Relaxed point defects in Mg5Pd6Si (Cmmm)

Each is one defect in a periodic cell, named by the atoms that it adds and removes. Nearby atoms may have rearranged, and its site needn't be the most stable one. Unless it was free, the lattice is the bulk crystal's, which may come from another functional.

One Pd vacancy (Mg20Pd23Si4), relaxed in r2SCAN:
47
Lattice="2.2293 -6.6825 6.1575 4.4585 -13.3651 0 6.6878 6.6825 0" pbc="T T T"
Mg 4.455 -8.952 0.014
Mg 6.687 -6.671 0.005
Mg 8.916 -0.009 0.002
Mg 4.465 4.438 0.008
Mg 4.461 -13.239 0.122
Pd 6.733 -13.407 1.637
Pd 6.701 -8.763 1.601
Pd 11.147 -8.746 1.603
Pd 2.236 -4.591 1.58
Pd 6.721 -4.576 1.613
Pd 4.475 -2.117 1.607
Pd 8.881 -2.06 1.619
Pd 4.428 2.095 1.594
Pd 4.46 -6.689 1.65
Pd 8.9 -6.686 1.665
Pd 6.671 0.016 1.652
Mg 6.584 -11.108 3.01
Mg 9.012 -4.395 3.042
Mg 11.135 -11.067 3.066
Mg 4.448 -8.964 3.076
Mg 8.916 -8.982 3.089
Si 2.224 -6.663 3.084
Si 6.677 -6.683 3.091
Si 11.141 -6.703 3.116
Mg 4.475 -4.401 3.074
Mg 2.23 -2.3 3.082
Mg 6.691 -2.28 3.102
Si 4.47 -0.01 3.077
Pd 6.687 -13.362 4.507
Pd 8.885 -11.288 4.524
Pd 6.677 -8.797 4.536
Pd 4.436 -6.665 4.545
Pd 8.912 -6.681 4.526
Pd 2.229 -4.596 4.506
Pd 6.721 -4.593 4.542
Pd 6.705 0.02 4.544
Pd 8.907 -15.455 4.57
Pd 4.464 -11.289 4.577
Pd 11.157 -8.794 4.574
Pd 8.92 -2.046 4.577
Mg 8.922 -17.774 6.138
Mg 11.142 -11.094 6.149
Mg 6.689 -6.694 6.149
Mg 6.698 -11.11 6.152
Mg 4.462 -8.947 6.155
Mg 8.912 -8.945 6.157
Mg 8.912 -4.407 6.156

One Mg vacancy (Mg19Pd24Si4), relaxed in r2SCAN:
47
Lattice="2.2293 -6.6825 6.1575 4.4585 -13.3651 0 6.6878 6.6825 0" pbc="T T T"
Mg 4.457 -13.351 0.011
Mg 4.457 -8.947 0.032
Mg 6.688 -6.699 0.006
Mg 4.465 -4.45 0.019
Mg 8.913 -4.409 0
Mg 6.684 2.274 0
Mg 4.459 4.424 0.001
Pd 6.69 -13.369 1.644
Pd 4.467 -11.239 1.598
Pd 6.628 -8.786 1.634
Pd 11.144 -8.756 1.607
Pd 8.91 -6.666 1.649
Pd 2.229 -4.593 1.605
Pd 6.702 -4.608 1.614
Pd 4.458 -2.105 1.604
Pd 8.973 -2.072 1.635
Pd 6.694 0.002 1.641
Pd 4.447 2.084 1.604
Pd 4.458 -6.744 1.678
Si 4.455 -13.335 3.079
Mg 6.655 -11.061 3.079
Mg 11.139 -11.071 3.079
Mg 8.895 -8.966 3.079
Si 2.245 -6.678 3.079
Si 6.657 -6.708 3.079
Mg 4.465 -4.42 3.079
Mg 8.965 -4.349 3.079
Mg 2.229 -2.292 3.079
Mg 6.706 -2.29 3.079
Si 4.468 -0.011 3.079
Pd 6.69 -13.369 4.514
Pd 6.628 -8.786 4.523
Pd 4.458 -6.744 4.48
Pd 8.91 -6.666 4.509
Pd 6.702 -4.608 4.544
Pd 8.973 -2.072 4.523
Pd 6.694 0.002 4.517
Pd 8.917 -15.47 4.554
Pd 8.906 -11.281 4.554
Pd 4.467 -11.239 4.559
Pd 11.144 -8.756 4.55
Pd 2.229 -4.593 4.553
Mg 4.457 -13.351 6.147
Mg 4.457 -8.947 6.126
Mg 4.465 -4.45 6.139
Mg 8.918 -8.941 6.157
Mg 6.688 -6.699 6.152

One Si vacancy (Mg20Pd24Si3), relaxed in r2SCAN:
47
Lattice="2.2293 -6.6825 6.1575 4.4585 -13.3651 0 6.6878 6.6825 0" pbc="T T T"
Mg 6.689 -11.109 0
Mg 6.688 -6.683 0
Mg 4.459 -4.427 0
Mg 8.914 -4.421 0.001
Mg 2.232 -2.262 0.001
Mg 6.687 -2.256 0
Mg 4.459 0 0
Mg 4.458 4.427 0
Mg 4.459 -13.365 0.092
Pd 6.77 -13.372 1.614
Pd 4.457 -11.178 1.564
Pd 11.147 -8.869 1.564
Pd 6.694 -8.793 1.611
Pd 4.455 -6.679 1.636
Pd 8.835 -6.676 1.614
Pd 2.233 -4.611 1.599
Pd 6.687 -4.575 1.604
Pd 4.46 -2.108 1.604
Pd 8.914 -2.072 1.599
Pd 6.691 -0.003 1.636
Pd 4.453 2.111 1.611
Mg 6.649 -11.12 3.079
Mg 11.151 -11.102 3.079
Mg 4.454 -8.946 3.079
Mg 8.956 -8.928 3.079
Si 2.229 -6.683 3.079
Si 6.676 -6.677 3.079
Mg 4.454 -4.398 3.079
Mg 8.95 -4.413 3.079
Mg 2.196 -2.27 3.079
Mg 6.692 -2.284 3.079
Si 4.47 -0.006 3.079
Pd 6.77 -13.372 4.543
Pd 8.911 -11.254 4.547
Pd 6.694 -8.793 4.547
Pd 4.455 -6.679 4.522
Pd 8.835 -6.676 4.543
Pd 6.691 -0.003 4.522
Pd 8.918 -15.473 4.553
Pd 4.457 -11.178 4.594
Pd 11.147 -8.869 4.594
Pd 2.233 -4.611 4.558
Pd 6.687 -4.575 4.553
Pd 8.914 -2.072 4.558
Mg 4.459 -13.365 6.065
Mg 6.69 -15.627 6.156
Mg 8.914 -4.421 6.156
